Relaxed structures: P63/mmc Li3P(0001) on P63/mmc MoTe2(0001)

3 cells of Li3P(0001) on 4 of MoTe2(0001), with [01-10] along [11-20]; the film is strained by −3.0% and −3.0% in the plane and −0.3% along its normal. The learned potential PET-MAD placed the film on the substrate, for up to three pairs of terminations. DFT then relaxed up to 6 Å on each side of the interface, with the rest of the substrate held and the rest of the film rigid, and the same atoms of each slab alone.

The interface (54 Li, 16 Mo, 18 P and 32 Te atoms), relaxed in r2SCAN+rVV10:
120
Lattice="7.0916 0 0 -3.5458 6.1415 0 0 0 64" pbc="T T F"
Te 1.768 1.024 7.696
Te 5.314 1.024 7.696
Te -0.005 4.094 7.696
Te 3.541 4.094 7.696
Mo -0.007 2.048 9.486
Mo 3.539 2.048 9.486
Mo -1.78 5.119 9.486
Mo 1.766 5.119 9.486
Te 1.767 1.024 11.279
Te 5.313 1.024 11.279
Te -0.006 4.094 11.279
Te 3.54 4.094 11.279
Te 0 2.047 14.757
Te 3.546 2.047 14.757
Te -1.773 5.118 14.757
Te 1.773 5.118 14.757
Mo 1.773 1.024 16.553
Mo 5.319 1.024 16.553
Mo 0 4.094 16.553
Mo 3.546 4.094 16.553
Te 0 2.047 18.348
Te 3.546 2.047 18.348
Te -1.773 5.118 18.348
Te 1.773 5.118 18.348
Te 1.773 1.024 21.877
Te 5.319 1.024 21.877
Te 0 4.094 21.877
Te 3.546 4.094 21.877
Mo 0 2.047 23.672
Mo 3.546 2.047 23.672
Mo -1.773 5.118 23.672
Mo 1.773 5.118 23.672
Te 1.773 1.024 25.468
Te 5.319 1.024 25.468
Te 0 4.094 25.468
Te 3.546 4.094 25.468
Te 3.542 2.049 28.907
Te -0.007 2.051 28.909
Te -1.784 5.124 28.907
Te 1.761 5.119 28.908
Mo 1.769 1.027 30.701
Mo 5.312 1.024 30.701
Mo -0.015 4.1 30.701
Mo 3.537 4.097 30.7
Te -0.006 2.05 32.483
Te 3.542 2.055 32.487
Te -1.791 5.122 32.49
Te 1.766 5.116 32.489
Li 4.593 2.044 35.234
Li 1.092 4.106 35.224
Li -2.445 6.094 35.228
P -0.107 2.03 36.46
Li 2.252 2.027 36.485
Li -1.287 4.071 36.5
P 3.441 4.077 36.457
P -0.105 6.125 36.457
Li 2.259 6.126 36.473
Li 4.623 2.026 37.707
Li 1.082 4.082 37.704
Li -2.474 6.131 37.705
Li -0.108 2.033 38.997
Li 3.441 4.078 38.993
Li -0.108 6.123 38.994
Li 2.258 2.032 40.219
P 4.62 2.03 40.248
Li -1.288 4.079 40.223
P 1.075 4.078 40.247
P -2.471 6.125 40.248
Li 2.258 6.126 40.221
Li -0.107 2.03 41.49
Li 3.438 4.077 41.49
Li -0.107 6.124 41.49
Li 4.62 2.03 42.768
Li 1.074 4.077 42.768
Li -2.472 6.124 42.768
P -0.106 2.032 44.007
Li 2.257 2.031 44.007
Li -1.289 4.078 44.007
P 3.44 4.079 44.007
P -0.106 6.126 44.007
Li 2.257 6.125 44.007
Li 4.621 2.03 45.246
Li 1.075 4.077 45.246
Li -2.471 6.125 45.246
Li -0.107 2.03 46.524
Li 3.439 4.077 46.524
Li -0.107 6.124 46.524
Li 2.258 2.03 47.762
P 4.621 2.029 47.763
Li -1.288 4.077 47.762
P 1.075 4.076 47.763
P -2.471 6.124 47.763
Li 2.258 6.125 47.762
Li -0.107 2.03 49.003
Li 3.438 4.077 49.003
Li -0.107 6.124 49.003
Li 4.62 2.03 50.28
Li 1.074 4.077 50.28
Li -2.472 6.124 50.28
P -0.106 2.032 51.52
Li 2.257 2.031 51.52
Li -1.289 4.078 51.52
P 3.44 4.079 51.52
P -0.106 6.126 51.52
Li 2.257 6.125 51.52
Li 4.621 2.03 52.748
Li 1.075 4.077 52.748
Li -2.471 6.125 52.748
Li -0.106 2.029 54.005
Li 3.44 4.076 54.005
Li -0.106 6.123 54.005
Li 2.257 2.029 55.155
Li -1.288 4.076 55.155
Li 2.257 6.124 55.155
P 4.619 2.028 55.274
P 1.073 4.075 55.274
P -2.473 6.122 55.274
Li -0.108 2.029 56.42
Li 3.438 4.076 56.42
Li -0.108 6.123 56.42

The strained slab of P63/mmc Li3P(0001) alone (54 Li and 18 P atoms), relaxed in r2SCAN+rVV10:
72
Lattice="7.0916 0 0 -3.5458 6.1415 0 0 0 34.56" pbc="T T F"
Li 4.621 2.033 6.691
Li 1.071 4.082 6.691
Li -2.474 6.124 6.691
P -0.109 2.033 7.827
P 3.437 4.08 7.827
P -0.109 6.127 7.827
Li 2.255 2.033 7.914
Li -1.291 4.08 7.924
Li 2.255 6.127 7.923
Li 4.616 2.033 9.116
Li 1.075 4.078 9.116
Li -2.472 6.13 9.116
Li -0.11 2.033 10.386
Li 3.438 4.081 10.386
Li -0.109 6.127 10.386
Li 2.255 2.034 11.633
P 4.619 2.034 11.633
Li -1.291 4.081 11.634
P 1.073 4.081 11.633
P -2.473 6.128 11.633
Li 2.255 6.128 11.634
Li -0.109 2.034 12.874
Li 3.437 4.081 12.874
Li -0.109 6.128 12.874
Li 4.618 2.034 14.152
Li 1.072 4.081 14.152
Li -2.473 6.128 14.152
P -0.107 2.036 15.391
Li 2.255 2.035 15.391
Li -1.291 4.082 15.391
P 3.439 4.083 15.391
P -0.107 6.13 15.391
Li 2.255 6.13 15.391
Li 4.619 2.034 16.631
Li 1.073 4.082 16.631
Li -2.472 6.129 16.631
Li -0.108 2.034 17.908
Li 3.437 4.081 17.908
Li -0.108 6.128 17.908
Li 2.256 2.034 19.146
P 4.619 2.034 19.148
Li -1.29 4.082 19.146
P 1.073 4.081 19.148
P -2.472 6.128 19.148
Li 2.256 6.129 19.146
Li -0.109 2.034 20.387
Li 3.437 4.081 20.387
Li -0.109 6.128 20.387
Li 4.618 2.034 21.665
Li 1.072 4.081 21.665
Li -2.473 6.128 21.665
P -0.107 2.036 22.904
Li 2.255 2.035 22.904
Li -1.291 4.082 22.904
P 3.439 4.083 22.904
P -0.107 6.13 22.904
Li 2.255 6.13 22.904
Li 4.619 2.034 24.133
Li 1.073 4.082 24.133
Li -2.472 6.129 24.133
Li -0.108 2.033 25.39
Li 3.438 4.081 25.39
Li -0.108 6.128 25.39
Li 2.256 2.034 26.539
Li -1.29 4.081 26.539
Li 2.256 6.128 26.539
P 4.617 2.032 26.658
P 1.071 4.079 26.658
P -2.475 6.126 26.658
Li -0.11 2.033 27.804
Li 3.436 4.08 27.804
Li -0.11 6.128 27.804
